Relaxed structures from a DFT study of gaseous Ru(PF3)4; name: tetrakis(trifluorophosphine)ruthenium

They can include metastable forms and fragments. An ion may have rearranged or come apart. Learned potentials proposed many of the starting structures.

The neutral form of Ru(PF3)4 (12 F, 4 P and 1 Ru atoms, singlet), relaxed in ωB97X-D3(BJ):
17
pbc="F F F"
Ru 0.083 -0.47 0.139
F 1.545 -0.274 3.047
P 0.225 0.07 2.292
F -0.767 -0.605 3.288
F 0.06 1.545 2.742
F -2.368 0.953 -1.272
P -1.967 0.202 0.042
F -2.413 1.309 1.061
F -3.26 -0.687 0.148
F -1.247 -1.269 -2.812
P 0.008 -1.363 -1.896
F 1.077 -1.052 -2.985
F 0.162 -2.915 -1.842
F 1.708 1.527 -1.702
P 1.793 0.756 -0.342
F 3.284 0.283 -0.491
F 2.076 1.991 0.584

The cation of Ru(PF3)4 (12 F, 4 P and 1 Ru atoms, charge +1, doublet), relaxed in ωB97X-D3(BJ):
17
pbc="F F F"
Ru 0 0 0
F -2.534 1.943 0.906
P -1.713 1.478 -0.315
F -1.33 2.835 -0.935
F -2.84 1.013 -1.256
F 1.867 0.52 -2.631
P 0.454 0.05 -2.238
F 0.358 -1.297 -2.978
F -0.409 0.943 -3.154
F 0.408 -0.944 3.153
P -0.455 -0.052 2.237
F -0.359 1.295 2.978
F -1.868 -0.521 2.63
F 2.836 -1.014 1.263
P 1.713 -1.477 0.316
F 1.33 -2.837 0.927
F 2.54 -1.935 -0.904

The anion of Ru(PF3)4 (12 F, 4 P and 1 Ru atoms, charge -1, doublet), relaxed in ωB97X-D3(BJ):
17
pbc="F F F"
Ru -0.08 0.122 -0.393
F 1.557 -1.467 1.922
P 0.333 -0.514 1.597
F -0.726 -1.345 2.434
F 0.647 0.528 2.748
F -2.92 1.617 -1.152
P -2.078 0.885 -0.015
F -2.354 1.982 1.105
F -3.268 -0.057 0.464
F -0.141 -2.055 -2.876
P 0.135 -1.83 -1.324
F 1.515 -2.623 -1.305
F -0.717 -3.084 -0.839
F 1.759 2.438 -1.857
P 1.551 1.548 -0.552
F 3.076 1.103 -0.434
F 1.711 2.752 0.477
